Relaxed surfaces of Ag3SbO4 (P4122)

Miller indices refer to the conventional cell with roughly a = 7.2 Å, c = 8.7 Å. A slab's termination, or an adsorbate's site, needn't be the most stable one. Unless it was free, the lattice is the bulk crystal's, which may come from another functional.

A (110) slab (24 Ag, 32 O and 8 Sb atoms), relaxed in r2SCAN with the first 32 atoms held:
64
Lattice="8.7338 0 0 0 10.1111 0 0 0 22.6918" pbc="T T F"
O 4.509 3.953 9.368
O 2.041 6.158 9.368
Ag 4.367 1.513 9.833
Ag 2.183 8.598 9.833
Ag 6.55 3.729 10.019
Ag 0 6.382 10.019
Sb 0 1.117 10.229
O 8.591 3.077 10.243
O 6.693 7.034 10.243
Sb 6.55 8.994 10.229
O 6.726 0.91 10.276
O 8.559 9.201 10.276
O 2.008 1.07 10.436
Ag 2.183 4.144 10.435
Ag 4.367 5.967 10.435
O 4.542 9.041 10.436
O 0.175 1.07 12.256
Ag 0 4.144 12.257
Ag 6.55 5.967 12.257
O 6.375 9.041 12.256
O 4.192 0.91 12.416
O 2.326 3.077 12.449
O 4.225 7.034 12.449
O 2.359 9.201 12.416
Sb 2.183 1.117 12.463
Sb 4.367 8.994 12.463
Ag 4.367 3.729 12.673
Ag 2.183 6.382 12.673
Ag 6.55 1.513 12.859
Ag 0 8.598 12.859
O 6.408 3.953 13.324
O 0.142 6.158 13.324
O 6.292 4.33 6.928
O 0.258 5.781 6.928
O 4.274 2.192 6.961
O 2.276 7.919 6.961
O 2.474 4.09 7.232
O 4.076 6.021 7.232
Sb 4.489 4.08 7.417
Sb 2.061 6.031 7.417
Ag 5.691 0.739 7.476
Ag 7.726 2.895 7.496
Ag 7.558 7.216 7.496
Ag 0.86 9.372 7.476
Ag 2.262 1.705 7.684
Ag 4.289 8.406 7.684
O 0.162 1.164 8.244
O 6.388 8.947 8.244
O 2.021 1.164 14.447
O 4.529 8.947 14.447
Ag 8.656 1.705 15.007
Ag 6.628 8.406 15.007
Ag 5.226 0.739 15.216
Ag 3.191 2.895 15.196
Ag 3.359 7.216 15.196
Ag 1.324 9.372 15.216
Sb 6.428 4.08 15.274
Sb 0.122 6.031 15.274
O 8.443 4.09 15.459
O 6.841 6.021 15.459
O 6.643 2.192 15.731
O 8.641 7.919 15.731
O 4.625 4.33 15.764
O 1.925 5.781 15.764

A (110) slab (24 Ag, 32 O and 8 Sb atoms), relaxed in r2SCAN with the first 32 atoms held:
64
Lattice="8.7338 0 0 0 10.1111 0 0 0 22.6918" pbc="T T F"
O 4.274 2.192 5.711
O 6.292 4.33 5.678
O 0.258 5.781 5.678
O 2.276 7.919 5.711
O 2.474 4.09 5.982
O 4.076 6.021 5.982
Ag 5.691 0.739 6.226
Ag 7.726 2.895 6.246
Sb 4.489 4.08 6.167
Sb 2.061 6.031 6.167
Ag 7.558 7.216 6.246
Ag 0.86 9.372 6.226
Ag 2.262 1.705 6.434
Ag 4.289 8.406 6.434
O 0.162 1.164 6.994
O 6.388 8.947 6.994
O 4.509 3.953 8.118
O 2.041 6.158 8.118
Ag 4.367 1.513 8.583
Ag 2.183 8.598 8.583
Ag 6.55 3.729 8.769
Ag 0 6.382 8.769
O 6.726 0.91 9.026
Sb 0 1.117 8.979
O 8.591 3.077 8.993
O 6.693 7.034 8.993
Sb 6.55 8.994 8.979
O 8.559 9.201 9.026
O 2.008 1.07 9.186
Ag 2.183 4.144 9.185
Ag 4.367 5.967 9.185
O 4.542 9.041 9.186
O 0.177 1.045 11.011
Ag -0.001 4.123 10.998
Ag 6.551 5.988 10.998
O 6.374 9.067 11.011
O 4.2 0.889 11.191
Sb 2.187 1.14 11.231
O 2.317 3.084 11.166
O 4.233 7.027 11.166
Sb 4.364 8.971 11.231
O 2.351 9.222 11.191
Ag 4.32 3.796 11.426
Ag 2.23 6.315 11.426
Ag 6.571 1.645 11.494
Ag 8.713 8.466 11.494
O 6.381 3.974 12.079
O 0.17 6.138 12.079
O 2.01 1.196 13.206
O 4.541 8.915 13.206
Ag 8.626 1.702 13.747
Ag 6.658 8.409 13.747
Ag 5.246 0.741 13.896
Ag 1.304 9.371 13.896
Ag 3.188 2.912 13.964
Sb 6.419 4.091 14.031
Sb 0.132 6.02 14.031
Ag 3.362 7.199 13.964
O 8.436 4.085 14.211
O 6.848 6.026 14.211
O 6.62 2.202 14.477
O 4.616 4.36 14.513
O 1.935 5.751 14.513
O 8.664 7.909 14.477

A (110) slab with OH added as an adsorbate (24 Ag, 1 H, 33 O and 8 Sb atoms), relaxed in r2SCAN with the first 32 atoms held:
66
Lattice="8.7338 0 0 0 10.1111 0 0 0 22.6918" pbc="T T F"
O 4.274 2.192 5.711
O 6.292 4.33 5.678
O 0.258 5.781 5.678
O 2.276 7.919 5.711
O 2.474 4.09 5.982
O 4.076 6.021 5.982
Ag 5.691 0.739 6.226
Ag 7.726 2.895 6.246
Sb 4.489 4.08 6.167
Sb 2.061 6.031 6.167
Ag 7.558 7.216 6.246
Ag 0.86 9.372 6.226
Ag 2.262 1.705 6.434
Ag 4.289 8.406 6.434
O 0.162 1.164 6.994
O 6.388 8.947 6.994
O 4.509 3.953 8.118
O 2.041 6.158 8.118
Ag 4.367 1.513 8.583
Ag 2.183 8.598 8.583
Ag 6.55 3.729 8.769
Ag 0 6.382 8.769
O 6.726 0.91 9.026
Sb 0 1.117 8.979
O 8.591 3.077 8.993
O 6.693 7.034 8.993
Sb 6.55 8.994 8.979
O 8.559 9.201 9.026
O 2.008 1.07 9.186
Ag 2.183 4.144 9.185
Ag 4.367 5.967 9.185
O 4.542 9.041 9.186
Ag 8.697 4.206 10.941
O 0.183 1.032 11.012
O 6.36 9.082 11.019
Ag 6.555 6.103 11.146
O 4.188 0.89 11.17
Sb 2.181 1.133 11.213
O 2.273 3.074 11.184
O 4.24 7.032 11.183
Sb 4.351 8.976 11.206
O 2.344 9.217 11.173
Ag 4.26 3.791 11.403
Ag 0.047 8.232 11.372
Ag 6.607 1.59 11.491
Ag 2.261 6.173 11.522
O 6.3 3.876 12.008
O 0.162 6.056 12.134
O 2.091 1.149 13.212
O 4.481 8.967 13.205
Ag 6.484 8.199 13.722
Ag 0.096 1.789 13.834
Ag 1.271 9.365 13.808
Ag 5.34 0.681 13.902
Sb 6.467 4.001 13.945
Ag 3.288 7.343 13.909
Ag 3.33 2.75 13.964
O 8.456 4.014 13.98
O 6.808 5.941 14.042
Sb 0.126 5.993 14.188
O 8.569 7.954 14.165
O 2.036 5.779 14.259
O 6.757 2.096 14.384
O 4.705 4.142 14.611
O 8.624 5.866 16.13
H 0.752 5.674 16.515

A (110) slab (24 Ag, 32 O and 8 Sb atoms), relaxed in HSE06+D4 with the first 32 atoms held:
64
Lattice="8.7338 0 0 0 10.1111 0 0 0 22.6918" pbc="T T F"
O 4.274 2.192 5.711
O 6.292 4.33 5.678
O 0.258 5.781 5.678
O 2.276 7.919 5.711
O 2.474 4.09 5.982
O 4.076 6.021 5.982
Ag 5.691 0.739 6.226
Ag 7.726 2.895 6.246
Sb 4.489 4.08 6.167
Sb 2.061 6.031 6.167
Ag 7.558 7.216 6.246
Ag 0.86 9.372 6.226
Ag 2.262 1.705 6.434
Ag 4.289 8.406 6.434
O 0.162 1.164 6.994
O 6.388 8.947 6.994
O 4.509 3.953 8.118
O 2.041 6.158 8.118
Ag 4.367 1.513 8.583
Ag 2.183 8.598 8.583
Ag 6.55 3.729 8.769
Ag 0 6.382 8.769
O 6.726 0.91 9.026
Sb 0 1.117 8.979
O 8.591 3.077 8.993
O 6.693 7.034 8.993
Sb 6.55 8.994 8.979
O 8.559 9.201 9.026
O 2.008 1.07 9.186
Ag 2.183 4.144 9.185
Ag 4.367 5.967 9.185
O 4.542 9.041 9.186
O 0.183 1.039 10.986
Ag 8.731 4.045 11.026
Ag 6.553 6.066 11.026
O 6.367 9.072 10.986
O 4.183 0.891 11.157
Sb 2.187 1.127 11.215
O 2.311 3.066 11.162
O 4.239 7.046 11.162
Sb 4.364 8.984 11.215
O 2.367 9.22 11.157
Ag 6.556 1.617 11.413
Ag 4.305 3.749 11.374
Ag 2.245 6.362 11.374
Ag 8.728 8.494 11.413
O 6.366 3.948 11.938
O 0.185 6.163 11.938
O 2.004 1.175 13.158
O 4.547 8.936 13.158
Ag 8.624 1.687 13.698
Ag 6.66 8.424 13.698
Ag 5.214 0.75 13.837
Ag 2.593 3.474 13.816
Ag 3.957 6.637 13.816
Ag 1.337 9.361 13.837
Sb 6.416 4.088 13.865
Sb 0.134 6.023 13.865
O 8.417 4.091 14.022
O 6.867 6.02 14.022
O 4.629 4.427 14.305
O 1.921 5.685 14.305
O 6.579 2.235 14.361
O 8.705 7.876 14.361

A (110) slab with H added as an adsorbate (24 Ag, 1 H, 32 O and 8 Sb atoms), relaxed in r2SCAN with the first 32 atoms held:
65
Lattice="8.7338 0 0 0 10.1111 0 0 0 22.6918" pbc="T T F"
O 4.274 2.192 5.711
O 6.292 4.33 5.678
O 0.258 5.781 5.678
O 2.276 7.919 5.711
O 2.474 4.09 5.982
O 4.076 6.021 5.982
Ag 5.691 0.739 6.226
Ag 7.726 2.895 6.246
Sb 4.489 4.08 6.167
Sb 2.061 6.031 6.167
Ag 7.558 7.216 6.246
Ag 0.86 9.372 6.226
Ag 2.262 1.705 6.434
Ag 4.289 8.406 6.434
O 0.162 1.164 6.994
O 6.388 8.947 6.994
O 4.509 3.953 8.118
O 2.041 6.158 8.118
Ag 4.367 1.513 8.583
Ag 2.183 8.598 8.583
Ag 6.55 3.729 8.769
Ag 0 6.382 8.769
O 6.726 0.91 9.026
Sb 0 1.117 8.979
O 8.591 3.077 8.993
O 6.693 7.034 8.993
Sb 6.55 8.994 8.979
O 8.559 9.201 9.026
O 2.008 1.07 9.186
Ag 2.183 4.144 9.185
Ag 4.367 5.967 9.185
O 4.542 9.041 9.186
Ag 8.688 4.136 10.935
O 0.166 1.086 11.001
O 6.355 9.105 11.047
Ag 6.628 6.135 11.136
Ag 0.444 7.945 11.053
O 4.171 0.92 11.177
Sb 2.158 1.175 11.242
O 2.371 3.119 11.174
O 4.337 7.046 11.224
Sb 4.346 9.003 11.249
O 2.339 9.24 11.184
Ag 4.454 3.729 11.281
Ag 6.594 1.592 11.514
Ag 2.523 5.983 11.631
O 6.485 3.883 12.106
O 0.433 5.889 12.245
Ag 7.498 9.122 12.974
O 1.949 1.215 13.211
O 4.395 9.013 13.232
Ag 8.637 1.646 13.79
O 6.735 6.128 13.812
Ag 2.171 8.825 13.81
Ag 5.371 0.658 13.926
Ag 3.298 2.803 13.86
Ag 4.18 6.651 13.86
Sb 6.44 4.105 14.03
Sb 0.002 6.179 14.098
O 0.134 8.079 14.321
O 6.661 2.22 14.505
O 4.614 4.384 14.512
O 8.296 4.35 14.744
O 1.837 5.955 14.858
H 1.943 5.07 15.237

A (110) slab with H added as an adsorbate (24 Ag, 1 H, 32 O and 8 Sb atoms), relaxed in r2SCAN with the first 32 atoms held:
65
Lattice="8.7338 0 0 0 10.1111 0 0 0 22.6918" pbc="T T F"
O 4.274 2.192 5.711
O 6.292 4.33 5.678
O 0.258 5.781 5.678
O 2.276 7.919 5.711
O 2.474 4.09 5.982
O 4.076 6.021 5.982
Ag 5.691 0.739 6.226
Ag 7.726 2.895 6.246
Sb 4.489 4.08 6.167
Sb 2.061 6.031 6.167
Ag 7.558 7.216 6.246
Ag 0.86 9.372 6.226
Ag 2.262 1.705 6.434
Ag 4.289 8.406 6.434
O 0.162 1.164 6.994
O 6.388 8.947 6.994
O 4.509 3.953 8.118
O 2.041 6.158 8.118
Ag 4.367 1.513 8.583
Ag 2.183 8.598 8.583
Ag 6.55 3.729 8.769
Ag 0 6.382 8.769
O 6.726 0.91 9.026
Sb 0 1.117 8.979
O 8.591 3.077 8.993
O 6.693 7.034 8.993
Sb 6.55 8.994 8.979
O 8.559 9.201 9.026
O 2.008 1.07 9.186
Ag 2.183 4.144 9.185
Ag 4.367 5.967 9.185
O 4.542 9.041 9.186
O 0.151 1.063 11.021
Ag 0.016 4.212 11.025
Ag 1.841 6.617 10.965
O 6.357 9.046 11.011
O 4.18 0.93 11.153
Sb 2.16 1.15 11.239
Ag 6.445 1.881 11.241
O 2.247 3.101 11.181
Ag 6.756 6.291 11.151
O 4.176 7.062 11.229
Sb 4.364 9.016 11.232
O 2.356 9.22 11.241
Ag 4.213 3.865 11.379
O 6.253 4.149 11.947
O 0.081 6.972 12.389
Ag 8.169 9.26 12.434
O 2.025 1.163 13.207
Ag 3.613 6.127 13.209
O 4.55 9.073 13.217
O 8.505 4.187 13.409
Ag 2.059 8.93 13.697
Ag 5.7 0.66 13.773
Ag 0.027 1.627 13.787
Ag 2.916 3.172 13.911
Sb 6.526 4.105 13.877
Ag 5.987 7.593 13.873
Sb 0.325 6.016 14.03
O 4.744 4.412 14.422
O 6.829 2.282 14.479
O 2.016 5.382 14.562
O 7.154 5.918 14.669
O 0.564 7.781 15.042
H 1.007 7.597 15.883

A (110) slab (24 Ag, 32 O and 8 Sb atoms), relaxed in r2SCAN with the first 32 atoms held:
64
Lattice="8.7338 0 0 0 10.1111 0 0 0 22.6918" pbc="T T F"
O 4.274 2.192 5.711
O 6.292 4.33 5.678
O 0.258 5.781 5.678
O 2.276 7.919 5.711
O 2.474 4.09 5.982
O 4.076 6.021 5.982
Ag 5.691 0.739 6.226
Ag 7.726 2.895 6.246
Sb 4.489 4.08 6.167
Sb 2.061 6.031 6.167
Ag 7.558 7.216 6.246
Ag 0.86 9.372 6.226
Ag 2.262 1.705 6.434
Ag 4.289 8.406 6.434
O 0.162 1.164 6.994
O 6.388 8.947 6.994
O 4.509 3.953 8.118
O 2.041 6.158 8.118
Ag 4.367 1.513 8.583
Ag 2.183 8.598 8.583
Ag 6.55 3.729 8.769
Ag 0 6.382 8.769
O 6.726 0.91 9.026
Sb 0 1.117 8.979
O 8.591 3.077 8.993
O 6.693 7.034 8.993
Sb 6.55 8.994 8.979
O 8.559 9.201 9.026
O 2.008 1.07 9.186
Ag 2.183 4.144 9.185
Ag 4.367 5.967 9.185
O 4.542 9.041 9.186
Ag 8.646 4.164 10.867
O 0.161 1.074 10.983
Ag 0.433 8.005 11.044
O 6.354 9.101 11.047
O 4.167 0.917 11.173
O 2.357 3.115 11.159
Ag 6.577 6.174 11.183
O 4.319 7.062 11.179
Sb 4.344 9.007 11.249
O 2.343 9.24 11.17
Sb 2.152 1.169 11.27
Ag 4.4 3.678 11.415
Ag 6.633 1.573 11.56
Ag 2.532 5.982 11.675
O 0.331 5.954 12.025
O 6.434 3.879 12.062
Ag 7.438 8.971 13.054
O 1.925 1.231 13.208
O 4.398 8.996 13.223
O 6.864 6.123 13.722
Ag 8.621 1.628 13.785
Ag 2.643 3.465 13.829
Ag 2.178 8.803 13.83
Ag 5.371 0.642 13.907
Sb 6.449 4.128 13.998
Sb 0.151 6.066 13.965
Ag 4.141 6.648 13.966
O 1.984 5.653 14.295
O 0.196 7.97 14.303
O 6.634 2.214 14.436
O 4.686 4.466 14.546
O 8.328 4.261 14.624
